Relaxed point defects in Ag2CuAsO4 (P1)

Each is one defect in a periodic cell, named by the atoms that it adds and removes. Nearby atoms may have rearranged, and its site needn't be the most stable one. Unless it was free, the lattice is the bulk crystal's, which may come from another functional.

Pt in place of one Ag atom (Ag15As8Cu8O32Pt, charge +1), loosely relaxed in HSE06:
64
Lattice="-0.7887 -10.0851 0.082 5.8938 0.6728 -8.5889 4.4969 4.4225 8.504" pbc="T T T"
As 5.501 -1.664 -6.502
As 4.996 -6.753 -6.445
O 4.526 -2.844 -5.806
O 4.098 -7.957 -5.673
O 5.734 -5.723 -5.302
O 6.281 -0.718 -5.35
Cu 4.56 -4.174 -4.352
Ag 7.202 -7.283 -4.308
Ag 2.758 -2.153 -4.275
Cu 4.869 0.776 -4.345
Ag 7.735 -2.199 -4.236
O 6.629 1.351 -3.201
O 3.546 -5.29 -3.111
O 3.797 -0.316 -3.114
O 6.453 -3.59 -2.937
As 7.385 -4.758 -2.157
As 2.3 -4.567 -2.189
As 7.63 0.405 -2.223
As 2.658 0.566 -2.195
Ag 4.325 -7.264 -2.037
Ag 4.758 -2.271 -2.03
O 6.363 -5.928 -1.508
O 1.397 -5.786 -1.467
O 6.73 -0.843 -1.521
O 1.683 -0.611 -1.374
O 2.675 -8.575 -0.97
O 3.035 -3.56 -1.02
O 8.357 1.372 -1.035
O 8.345 -4.071 -0.885
Cu 1.832 -2.181 -0.121
Cu 7.079 2.921 -0.122
Cu 1.344 -7.042 0.004
Ag 4.611 -5.028 0.017
Cu 6.716 -2.046 -0.028
Ag 4.985 0.067 -0.005
Ag 9.966 0.052 -0.03
O 3.529 -1.439 1.038
O 9.045 3.784 0.977
O 3.16 -6.449 1.144
O 0.748 -3.165 1.09
O 5.698 -3.192 1.136
O 8.476 -1.408 1.062
O 6.115 1.86 1.143
O 0.349 -8.135 1.223
As 4.494 -2.387 2.063
Ag 1.948 0.006 2.059
As 4.914 2.674 2.067
Ag 1.572 -5.151 2.319
Ag 6.597 -5.083 2.283
Ag 6.98 -0.046 2.265
O 3.55 -3.573 2.799
O 3.974 1.482 2.802
O 5.26 -1.387 3.197
O 4.931 -6.416 3.265
Cu 3.599 -4.934 4.205
Cu 3.932 0.087 4.159
Ag 6.824 -2.751 4.266
O 2.571 -6.151 5.325
O 5.823 0.796 5.301
O 5.327 -4.185 5.43
O 2.972 -1.017 5.439
Ag 4.109 1.882 6.334
Ag 3.749 -2.918 6.688
Pt 4.537 3.832 8.276

Pt in place of one Ag atom (Ag15As8Cu8O32Pt, atomic moments summing to 1 μB), loosely relaxed in HSE06:
64
Lattice="-0.7887 -10.0851 0.082 5.8938 0.6728 -8.5889 4.4969 4.4225 8.504" pbc="T T T"
As 4.99 -6.788 -6.457
As 5.5 -1.726 -6.482
O 4.448 -2.839 -5.775
O 4.084 -8.018 -5.736
O 5.682 -5.792 -5.261
O 6.255 -0.766 -5.319
Cu 4.527 -4.185 -4.351
Cu 4.879 0.759 -4.366
Ag 7.267 -7.237 -4.283
Ag 7.754 -2.209 -4.242
Ag 2.737 -2.13 -4.239
O 6.652 1.366 -3.24
O 3.507 -5.319 -3.118
O 6.331 -3.633 -3.097
O 3.816 -0.296 -3.106
As 7.628 0.402 -2.251
As 7.327 -4.651 -2.17
As 2.271 -4.586 -2.199
As 2.672 0.588 -2.187
Ag 4.742 -2.271 -2.056
Ag 4.368 -7.262 -2.043
O 6.71 -0.847 -1.578
O 6.347 -5.855 -1.499
O 1.354 -5.79 -1.474
O 1.773 -0.61 -1.375
O 2.722 -8.544 -0.987
O 8.143 -3.789 -0.96
O 3.019 -3.592 -1.024
O 8.327 1.356 -1.041
Pt 0.13 -0.614 -0.167
Cu 6.749 -2.103 -0.098
Cu 7.125 2.957 -0.129
Cu 1.348 -7.05 -0.003
Ag 4.621 -5.018 0.015
Cu 1.833 -2.282 -0.035
Ag 4.992 0.032 -0.021
Ag 9.954 0.052 -0.035
O 3.543 -1.472 1.043
O 9.062 3.707 0.98
O 3.159 -6.438 1.14
O 5.725 -3.192 1.139
O 8.483 -1.422 1.06
O 6.112 1.871 1.103
O 0.37 -8.137 1.229
O 0.76 -3.331 1.237
As 4.922 2.674 2.043
As 4.527 -2.393 2.071
Ag 1.922 -0.03 2.082
Ag 6.621 -5.113 2.243
Ag 6.991 -0.036 2.231
Ag 1.57 -5.242 2.416
O 3.601 -3.579 2.821
O 3.989 1.475 2.772
O 4.931 -6.419 3.249
O 5.289 -1.37 3.188
Cu 3.618 -4.928 4.236
Ag 6.859 -2.761 4.242
Cu 3.937 0.108 4.152
O 5.801 0.79 5.299
O 2.551 -6.083 5.365
O 5.375 -4.156 5.402
O 2.982 -1.005 5.419
Ag 4.145 1.941 6.411
Ag 3.757 -2.955 6.683

Pt in place of one Ag atom (Ag15As8Cu8O32Pt, charge -1), relaxed in HSE06:
64
Lattice="-0.7887 -10.0851 0.082 5.8938 0.6728 -8.5889 4.4969 4.4225 8.504" pbc="T T T"
Ag 5.484 -4.412 -8.457
As 5.023 -6.84 -6.477
As 5.395 -1.767 -6.548
O 4.538 -3.027 -5.799
O 4.116 -8.059 -5.729
O 6.171 -0.813 -5.377
O 5.723 -5.836 -5.307
Ag 2.501 -7.04 -4.38
Cu 4.924 0.678 -4.365
Cu 4.537 -4.237 -4.3
Ag 2.787 -2.19 -4.28
Ag 8.071 2.813 -4.304
Ag 7.627 -2.252 -4.194
O 6.673 1.304 -3.238
O 3.449 -5.264 -3.07
O 6.256 -3.606 -2.959
O 3.907 -0.414 -3.047
As 7.361 -4.707 -2.231
As 7.671 0.391 -2.224
As 2.802 0.579 -2.217
Ag 4.41 -7.211 -2.066
As 2.227 -4.527 -2.117
Ag 4.72 -2.322 -1.883
O 6.488 -6.109 -1.789
O 6.756 -0.822 -1.496
O 1.328 -5.778 -1.436
O 1.749 -0.432 -1.313
O 8.427 1.357 -1.063
O 2.825 -8.515 -1.036
O 2.996 -3.585 -0.936
O 7.622 -3.919 -0.653
Cu 7.152 2.984 -0.213
Cu 1.708 -1.975 -0.065
Cu 1.398 -7.098 0.022
Ag 4.662 -5.021 -0.046
Cu 6.713 -2.095 -0.011
Ag 5.001 0.032 0.059
O 8.5 -1.481 1.048
O 8.859 3.564 1.004
O 0.704 -3.195 1.084
O 3.476 -1.357 1.119
O 6.122 1.911 1.064
O 0.366 -8.252 1.195
O 3.171 -6.406 1.178
O 5.58 -3.158 1.189
Ag 6.662 -5.044 2.105
As 4.403 -2.351 2.14
As 4.959 2.701 2.052
Ag 6.999 -0.041 2.228
Ag 1.882 -0.056 2.259
Ag 1.591 -5.126 2.414
O 4.045 1.482 2.773
O 3.477 -3.504 2.94
O 5.257 -1.354 3.227
O 5.801 3.658 3.172
Cu 3.982 0.155 4.191
Cu 3.97 -4.983 4.598
O 2.293 -5.879 4.883
O 5.656 -4.182 5.219
O 3.002 -1.016 5.409
O 5.737 0.884 5.428
Ag 3.873 -2.875 6.456
Ag 4.119 2.193 6.578
Pt 3.595 -5.293 7.643
